Relaxed structures: NiGa on InP(110)

The contact is strained to fit the semiconductor's face, in one or more orientations, and the learned potential PET-MAD chose the terminations. DFT then relaxed each cell, with the semiconductor's middle held.

A periodic cell with two interfaces (Ga26In26Ni30P26), relaxed in r2SCAN:
108
Lattice="0 5.9036 0 -8.349 0 0 2.7799 -0.0021 40.2192" pbc="T T T"
In -4.174 0 1.044
In 0 0 1.044
P -6.262 1.476 1.044
P -2.087 1.476 1.044
In -6.262 2.952 3.131
In -2.087 2.952 3.131
P -4.175 4.428 3.131
P 0 4.428 3.131
In -4.175 0 5.218
In 0 0 5.218
P -6.262 1.476 5.218
P -2.087 1.476 5.218
In -2.072 2.936 7.331
In -6.269 2.98 7.295
P -4.155 4.416 7.297
P -0.013 4.441 7.311
In -4.146 0.042 9.343
P -6.266 1.43 9.321
In -0.014 5.894 9.422
P -2.072 1.508 9.473
P 0.088 4.28 11.402
P -4.189 4.487 11.404
In -6.115 2.76 11.464
In -2.125 2.965 11.62
In -4.843 5.144 13.775
In 0.251 5.14 13.754
Ga -5.195 2.094 13.902
P 0.511 2.121 14.204
P -2.415 2.18 14.151
Ni -1.015 0.85 15.341
Ni -6.558 0.637 15.406
Ni -3.661 0.815 15.435
Ni -0.977 3.445 15.386
Ni -6.547 3.602 15.406
Ni -3.695 3.484 15.454
Ga -2.317 5.091 16.679
Ga -5.097 5.087 16.766
Ga 0.391 5.08 16.788
Ga -5.151 2.129 16.867
Ga 0.442 2.127 16.926
Ga -2.325 2.144 17.01
Ni -6.511 0.594 18.237
Ni -3.731 0.603 18.25
Ni -0.957 0.59 18.291
Ni -6.51 3.664 18.252
Ni -3.739 3.669 18.258
Ni -0.952 3.679 18.296
Ga -5.127 2.13 19.672
Ga -2.344 2.136 19.711
Ga 0.45 2.133 19.69
Ga -5.12 5.09 19.733
Ga -2.355 5.09 19.738
Ga 0.452 5.087 19.747
Ni -6.509 0.693 21.153
Ni -3.734 0.701 21.164
Ni -0.951 0.695 21.159
Ni -6.505 3.579 21.163
Ni -3.738 3.571 21.155
Ni -0.951 3.578 21.157
Ga -5.119 2.132 22.629
Ga -2.344 2.134 22.64
Ga 0.444 2.138 22.603
Ga -5.115 5.091 22.57
Ga -2.343 5.089 22.577
Ga 0.437 5.09 22.58
Ni -6.521 0.591 24.031
Ni -0.946 0.61 24.05
Ni -6.512 3.684 24.024
Ni -0.955 3.669 24.044
Ni -3.726 0.596 24.076
Ni -3.727 3.667 24.061
Ga 0.46 2.149 25.3
Ga -5.122 2.129 25.388
Ga -2.364 2.134 25.44
Ga -5.171 5.085 25.529
Ga -2.31 5.09 25.541
Ga 0.465 5.094 25.626
Ni -3.769 0.648 26.902
Ni -0.875 0.815 26.874
Ni 1.807 3.45 26.926
Ni -0.909 3.489 26.853
Ni -3.761 3.601 26.899
Ni 1.767 0.858 26.968
P -5.052 2.127 28.109
P 0.364 2.184 28.158
Ga -2.405 2.098 28.406
In -2.059 5.147 28.531
In -5.317 5.148 28.551
In 0.666 2.965 30.691
In -3.332 2.77 30.838
P -5.475 4.289 30.905
P -1.398 4.489 30.897
P 0.714 1.519 32.848
In -5.586 5.889 32.896
In -1.356 0.049 32.953
P -3.483 1.421 32.969
In -3.482 2.95 35.001
In 0.693 2.95 35.001
P -5.569 4.426 35.001
P -1.395 4.426 35.001
In -5.569 -0.002 37.088
In -1.395 -0.002 37.088
P -3.482 1.474 37.088
P 0.693 1.474 37.088
In -3.482 2.95 39.176
In 0.693 2.95 39.176
P -5.569 4.426 39.176
P -1.395 4.426 39.176

A periodic cell with two interfaces (Ga48In56Ni60P59), relaxed in r2SCAN:
223
Lattice="8.349 0 0 0 11.8072 0 -3.6566 -3.2148 42.5292" pbc="T T T"
In 0 0 1.044
In 4.175 0 1.044
P 2.087 1.476 1.044
P 6.262 1.476 1.044
In 0 5.904 1.044
In 4.175 5.904 1.044
P 2.087 7.379 1.044
P 6.262 7.379 1.044
In 2.087 2.952 3.131
In 6.262 2.952 3.131
P 0 4.428 3.131
P 4.175 4.428 3.131
In 2.087 8.855 3.131
In 6.262 8.855 3.131
P 0 10.331 3.131
P 4.175 10.331 3.131
In 0 0 5.218
In 4.174 0 5.218
P 2.087 1.476 5.218
P 6.262 1.476 5.218
In 0 5.904 5.218
In 4.174 5.904 5.218
P 2.087 7.379 5.218
P 6.262 7.379 5.218
In 2.088 2.989 7.296
In 6.259 3.004 7.286
P 0.003 4.465 7.331
P 4.17 4.47 7.337
In 2.083 8.817 7.322
In 6.255 8.806 7.345
P -0.008 10.282 7.26
P 4.173 10.288 7.275
In -0.015 0.044 9.25
In 4.189 0.055 9.271
P 2.086 1.462 9.336
P 6.263 1.492 9.334
P 2.071 7.352 9.428
In -0.018 5.863 9.501
In 4.166 5.873 9.508
P 6.254 7.352 9.474
P -0.006 10.43 11.328
P 4.243 10.416 11.347
In 2.133 9.001 11.363
In 6.22 2.842 11.504
In 2.064 2.852 11.476
P -0.029 4.288 11.506
P 4.149 4.317 11.534
In 6.304 8.894 11.513
In -0.296 -0.142 13.518
In 4.246 -0.479 13.687
P 2.386 8.048 13.737
P 1.983 2.025 13.956
P 6.12 1.985 14.011
In 0.09 4.931 14.014
P 6.413 8.232 14.023
In 4.247 4.947 14.055
Ni 0.175 7.643 14.412
Ni 4.37 7.619 14.521
P 1.22 9.736 14.626
Ni 2.202 6.224 14.809
Ni 6.432 6.224 14.762
Ni 2.04 0.053 14.857
Ni 4.057 1.892 15.039
Ni -0.094 2.015 14.964
Ni 6.147 0.106 15.237
Ni 1.917 3.665 15.449
Ni -0.844 9.649 15.409
Ni 6.085 3.667 15.451
Ni 3.236 9.61 15.483
Ga 5.437 9.532 16.481
Ga 3.654 -0.187 16.719
Ga -0.6 7.434 16.712
Ga 3.508 7.437 16.749
Ga -0.449 -0.192 16.833
Ga 1.615 1.618 16.813
Ga -0.3 3.644 16.846
Ga 3.873 3.646 16.839
Ga 5.807 1.731 16.926
Ga 1.596 5.588 16.938
Ga 5.765 5.621 16.889
Ga 1.314 9.539 17.026
Ni -0.91 9.482 18.065
Ni 3.509 9.514 18.122
Ni 5.662 -0.308 18.181
Ni 5.59 7.612 18.242
Ni 3.641 1.605 18.33
Ni 1.804 3.58 18.263
Ni 6 3.66 18.296
Ni 1.546 -0.242 18.406
Ni -0.47 1.667 18.409
Ni -0.432 5.617 18.394
Ni 3.761 5.608 18.376
Ni 1.465 7.545 18.376
Ga -0.596 -0.368 19.699
Ga 3.625 -0.357 19.731
Ga 5.773 1.66 19.731
Ga 3.826 3.614 19.739
Ga 5.824 5.629 19.749
Ga -0.611 7.633 19.709
Ga 3.582 7.638 19.739
Ga 5.594 9.568 19.682
Ga 1.597 1.688 19.813
Ga -0.363 3.629 19.806
Ga 1.65 5.576 19.774
Ga 1.492 9.543 19.779
Ni 1.521 -0.3 21.218
Ni 5.666 -0.279 21.198
Ni 3.733 1.645 21.203
Ni 1.81 3.638 21.193
Ni 5.861 3.642 21.207
Ni 3.773 5.644 21.165
Ni -0.477 5.651 21.22
Ni 1.497 7.566 21.222
Ni 5.655 7.604 21.173
Ni -0.701 9.538 21.161
Ni -0.553 1.596 21.262
Ni 3.631 9.557 21.288
Ga -0.409 3.614 22.609
Ga 1.676 5.554 22.648
Ga 1.491 9.518 22.63
Ga -0.618 -0.381 22.673
Ga 3.629 -0.296 22.731
Ga 1.616 1.72 22.662
Ga 5.736 1.686 22.709
Ga 3.764 3.672 22.69
Ga 5.782 5.61 22.702
Ga -0.586 7.644 22.67
Ga 3.66 7.583 22.699
Ga 5.685 9.568 22.715
Ni 1.482 -0.304 23.96
Ni -0.534 1.597 24.017
Ni -0.441 5.6 23.952
Ni 1.576 7.502 24.012
Ni 5.628 -0.286 24.235
Ni 3.689 1.73 24.153
Ni 1.767 3.673 24.226
Ni 3.778 5.623 24.198
Ni 5.716 7.624 24.172
Ni 5.646 3.648 24.296
Ni 3.765 9.539 24.287
Ni -0.711 9.567 24.272
Ga -0.488 3.619 25.36
Ga 1.551 9.521 25.374
Ga 1.47 1.574 25.515
Ga -0.412 7.465 25.531
Ga 3.387 -0.233 25.618
Ga 5.768 1.645 25.613
Ga 6.015 5.669 25.624
Ga 3.639 7.536 25.611
Ga -0.613 -0.193 25.688
Ga 1.666 5.705 25.673
Ga 3.661 3.729 25.904
Ga 5.741 9.628 25.929
Ni 1.477 3.596 26.895
Ni -0.418 9.497 26.907
Ni 3.651 9.515 27.04
Ni 5.737 3.612 27.054
Ni 4.921 0.065 27.34
Ni 4.484 5.966 27.349
Ni 2.797 1.585 27.538
Ni -1.742 7.489 27.549
Ni 0.659 -0.112 27.744
Ni 0.397 5.791 27.737
P -0.5 3.684 27.764
P 1.552 9.588 27.782
Ni -1.391 1.567 27.86
Ni 2.444 7.467 27.851
P 4.836 2.007 28.408
P 4.562 7.914 28.4
P 0.832 1.9 28.539
P 0.227 7.799 28.547
In -1.593 -0.848 28.785
In 2.645 5.053 28.783
In 3.089 -0.473 29.032
In -2.025 5.428 29.034
In 4.766 2.621 30.966
In 0.58 2.727 31.005
In 4.638 8.524 30.962
In 0.477 8.635 31.008
P -1.638 -1.777 31.118
P 2.691 4.126 31.118
P 2.618 -1.73 31.172
P -1.559 4.17 31.173
P 0.51 1.218 33.092
P 4.696 1.213 33.112
P 0.539 7.123 33.093
P 4.701 7.116 33.11
In -1.578 -0.25 33.152
In 2.609 -0.236 33.206
In -1.56 5.667 33.204
In 2.626 5.653 33.151
P -1.559 -1.744 35.226
In 0.519 2.677 35.205
In 4.694 2.693 35.209
P -1.563 4.156 35.25
P 2.602 4.16 35.226
In 0.524 8.581 35.206
In 4.698 8.595 35.208
P 2.606 -1.748 35.251
In -1.569 -0.263 37.311
In 2.605 -0.263 37.311
P 0.518 1.213 37.311
P 4.692 1.213 37.311
In -1.569 5.641 37.311
In 2.605 5.641 37.311
P 0.518 7.117 37.311
P 4.692 7.117 37.311
P -1.569 -1.739 39.398
P 2.605 -1.739 39.398
In 0.518 2.689 39.398
In 4.692 2.689 39.398
P -1.569 4.165 39.398
P 2.605 4.165 39.398
In 0.518 8.592 39.398
In 4.692 8.592 39.398
In -1.569 -0.263 41.486
In 2.605 -0.263 41.486
P 0.518 1.213 41.486
P 4.692 1.213 41.486
In -1.569 5.641 41.486
In 2.605 5.641 41.486
P 0.518 7.117 41.486
P 4.692 7.117 41.486

A periodic cell with two interfaces (Ga28In27Ni27P28), relaxed in r2SCAN:
110
Lattice="4.1745 5.9036 0 -4.1745 5.9036 0 -0.2079 -0.3726 42.7758" pbc="T T T"
In 0 0 1.044
In 0 5.904 1.044
P -2.087 7.379 1.044
P 2.087 7.379 1.044
In -2.087 2.952 3.131
In 2.087 2.952 3.131
P 0 4.428 3.131
P 0 10.331 3.131
In 0 0 5.218
In 0 5.904 5.218
P -2.087 7.379 5.218
P 2.087 7.379 5.218
In -2.101 2.937 7.303
In 2.094 2.974 7.301
P -0.022 4.414 7.276
P 0.015 10.354 7.332
In -0.091 5.909 9.335
P 2.07 7.251 9.309
P -2.089 7.478 9.424
In -4.104 5.883 9.48
P -0.108 4.35 11.332
In 1.993 8.704 11.354
In 2.156 3.16 11.478
P 0.115 10.485 11.687
Ni -3.809 6.087 13.381
In -1.179 5.159 13.474
P 2.666 7.473 13.639
P -1.971 7.558 13.551
Ni -1.424 3.218 15.225
Ga 0.662 7.466 15.169
Ga 0.534 10.379 15.165
Ga 0.517 1.586 15.308
Ga 0.706 4.427 15.342
Ni 2.614 5.846 15.265
Ni -1.413 8.791 15.329
Ga -1.484 4.591 17.178
Ni 0.619 8.927 17.189
Ni 0.607 2.936 17.31
Ga 2.716 4.466 17.253
Ni -3.632 6.018 17.314
Ni 0.707 6.046 17.273
Ga -1.457 7.366 17.252
Ga 2.685 7.485 17.255
Ni -1.466 3.075 19.242
Ga 0.621 4.49 19.235
Ni -1.449 5.944 19.244
Ni -1.488 8.915 19.238
Ga 0.623 10.372 19.231
Ga 0.618 1.557 19.301
Ni 2.712 5.945 19.268
Ga 0.618 7.489 19.257
Ni -3.606 5.971 21.218
Ni 0.643 5.976 21.21
Ga -1.457 7.454 21.239
Ga 2.706 7.47 21.229
Ni 0.628 3.023 21.306
Ga 2.711 4.449 21.261
Ga -1.462 4.517 21.256
Ni 0.651 8.923 21.276
Ni -1.46 3.014 23.244
Ga 0.638 4.529 23.242
Ni -1.483 6.026 23.221
Ni 2.717 5.968 23.19
Ga 0.642 10.43 23.239
Ga 0.625 1.539 23.278
Ga 0.634 7.418 23.275
Ni -1.442 8.882 23.308
Ni 0.614 3.099 25.25
Ga -1.387 4.567 25.206
Ga 2.749 7.389 25.198
Ni 0.673 8.99 25.224
Ga 2.796 4.482 25.276
Ni -3.458 5.944 25.288
Ni 0.761 5.873 25.306
Ga -1.421 7.475 25.305
Ni -1.501 2.978 27.028
Ga 0.581 1.561 27.201
Ga 0.554 7.436 27.178
Ga 0.826 4.442 27.336
Ga -3.438 4.495 27.284
Ni -1.524 6.016 27.284
Ni 2.676 6.038 27.286
P -0.881 4.525 28.91
In -1.644 8.02 28.999
P -0.88 10.484 28.953
In 2.321 7.908 29.269
In -0.29 5.473 31.266
P -2.293 7.059 31.297
In -0.166 11.4 31.25
P 1.856 6.914 31.474
P -0.204 4.037 33.375
In -2.274 8.492 33.386
P -0.191 9.97 33.373
In 1.877 8.5 33.456
In -0.215 5.524 35.465
P -2.291 7.016 35.464
P 1.877 6.993 35.493
In -0.2 11.437 35.47
P -0.208 4.055 37.558
In -2.295 8.483 37.558
In 1.879 8.483 37.558
P -0.208 9.959 37.558
In -0.208 5.531 39.645
P -2.295 7.007 39.645
P 1.879 7.007 39.645
In -0.208 11.435 39.645
P -0.208 4.055 41.732
In -2.295 8.483 41.732
In 1.879 8.483 41.732
P -0.208 9.959 41.732

A periodic cell with two interfaces (Ga40In39Ni36P41), relaxed in r2SCAN:
156
Lattice="0 5.9036 0 -12.5235 0 0 -3.3415 2.9291 41.0215" pbc="T T T"
P -10.436 1.476 1.044
P -6.262 1.476 1.044
P -2.087 1.476 1.044
In -12.523 5.904 1.044
In -8.349 5.904 1.044
In -4.174 5.904 1.044
In -10.436 2.952 3.131
In -6.262 2.952 3.131
In -2.087 2.952 3.131
P -12.523 4.428 3.131
P -8.349 4.428 3.131
P -4.175 4.428 3.131
P -10.436 1.476 5.218
P -6.262 1.476 5.218
P -2.087 1.476 5.218
In -12.523 5.904 5.218
In -8.349 5.904 5.218
In -4.175 5.904 5.218
In -10.473 2.932 7.321
In -2.058 2.932 7.327
In -6.27 2.982 7.275
P -8.385 4.414 7.287
P -4.152 4.407 7.27
P -12.526 4.449 7.359
P -6.272 1.423 9.286
In -8.391 5.924 9.343
In -4.152 5.911 9.323
P -10.482 1.494 9.444
P -2.06 1.475 9.442
In -12.532 5.869 9.516
P -4.189 4.267 11.267
In -6.305 2.858 11.366
P -8.34 4.372 11.362
In -10.496 3.042 11.505
In -2.033 2.959 11.547
P -12.554 4.555 11.751
P -6.28 1.126 13.274
In -4.056 5.613 13.353
P -10.325 1.517 13.543
In -8.468 5.61 13.558
P -2.248 1.526 13.654
In -12.53 6.062 14.019
P -5.805 1.985 15.185
Ga -3.392 2.008 15.729
Ga -9.935 2.05 15.796
Ga -9.712 4.849 15.77
Ga -3.498 4.891 15.81
Ni -5.394 3.635 16.534
Ni -11.645 6.272 16.508
Ni -11.625 3.571 16.608
Ni -5.313 6.306 16.631
Ga -13.594 4.947 16.888
Ga -13.426 1.964 16.99
Ga -7.356 1.955 16.995
Ga -7.298 4.971 16.994
Ni -2.802 3.381 17.628
Ni -9.185 6.418 17.635
Ni -9.137 3.439 17.726
Ni -2.831 6.474 17.683
Ga -11.069 1.96 18.342
Ga -4.752 2.014 18.374
Ga -11.001 4.948 18.424
Ga -4.725 4.902 18.451
Ni -6.71 3.399 18.964
Ni -12.929 3.511 18.964
Ni -12.945 6.355 18.991
Ni -6.669 6.456 19.016
Ga -8.551 1.957 19.636
Ga -2.247 1.991 19.615
Ga -8.529 4.943 19.617
Ga -2.292 4.92 19.598
Ni -10.419 3.413 20.246
Ni -4.13 3.436 20.312
Ni -10.433 6.444 20.269
Ni -4.133 6.425 20.285
Ga -12.333 1.988 20.897
Ga -6.041 1.984 20.934
Ga -12.313 4.918 20.913
Ga -6.043 4.921 20.885
Ni -14.194 6.404 21.538
Ni -14.193 3.452 21.565
Ni -7.94 3.45 21.555
Ni -7.922 6.403 21.552
Ga -9.821 1.969 22.216
Ga -3.551 1.966 22.189
Ga -9.823 4.935 22.167
Ga -3.531 4.939 22.204
Ni -11.732 3.472 22.817
Ni -5.43 3.491 22.833
Ni -11.734 6.388 22.789
Ni -5.444 6.364 22.857
Ga -13.573 1.966 23.505
Ga -7.333 1.99 23.488
Ga -13.617 4.941 23.488
Ga -7.311 4.907 23.468
Ni -2.921 3.402 24.11
Ni -9.196 3.502 24.082
Ni -9.153 6.348 24.134
Ni -2.937 6.459 24.137
Ga -11.14 1.946 24.648
Ga -4.863 1.994 24.679
Ga -11.113 4.963 24.726
Ga -4.794 4.908 24.761
Ni -13.033 3.518 25.42
Ni -6.726 6.385 25.377
Ni -6.678 3.466 25.47
Ni -13.063 6.328 25.476
Ga -8.561 2.017 26.107
Ga -8.511 4.904 26.105
Ga -2.438 4.912 26.114
Ga -2.269 1.992 26.212
Ni -10.546 3.348 26.464
Ni -4.237 6.519 26.496
Ni -4.219 3.316 26.597
Ni -10.46 6.583 26.561
Ga -5.926 4.999 27.31
Ga -12.36 7.836 27.287
Ga -6.149 7.796 27.331
Ga -12.48 4.952 27.377
P -10.073 4.93 27.914
In -3.342 3.093 29.094
In -7.399 2.651 29.541
P -13.629 4.467 29.452
P -5.541 4.46 29.563
In -11.821 2.651 29.746
P -9.591 4.067 29.822
P -3.318 7.501 31.381
In -13.85 5.89 31.568
In -5.366 5.972 31.611
In -9.564 5.806 31.723
P -7.522 7.307 31.732
P -11.69 7.199 31.825
In -3.337 2.887 33.641
In -7.473 2.958 33.746
P -13.819 4.417 33.682
P -5.383 4.431 33.68
In -11.726 2.954 33.753
P -9.597 4.349 33.786
In -13.778 5.881 35.803
In -9.603 5.881 35.803
In -5.429 5.881 35.803
P -11.691 7.357 35.803
P -7.516 7.357 35.803
P -3.342 7.357 35.803
In -11.691 2.929 37.891
In -7.516 2.929 37.891
In -3.342 2.929 37.891
P -13.778 4.405 37.891
P -9.603 4.405 37.891
P -5.429 4.405 37.891
In -13.778 5.881 39.978
In -9.603 5.881 39.978
In -5.429 5.881 39.978
P -11.691 7.357 39.978
P -7.516 7.357 39.978
P -3.342 7.357 39.978
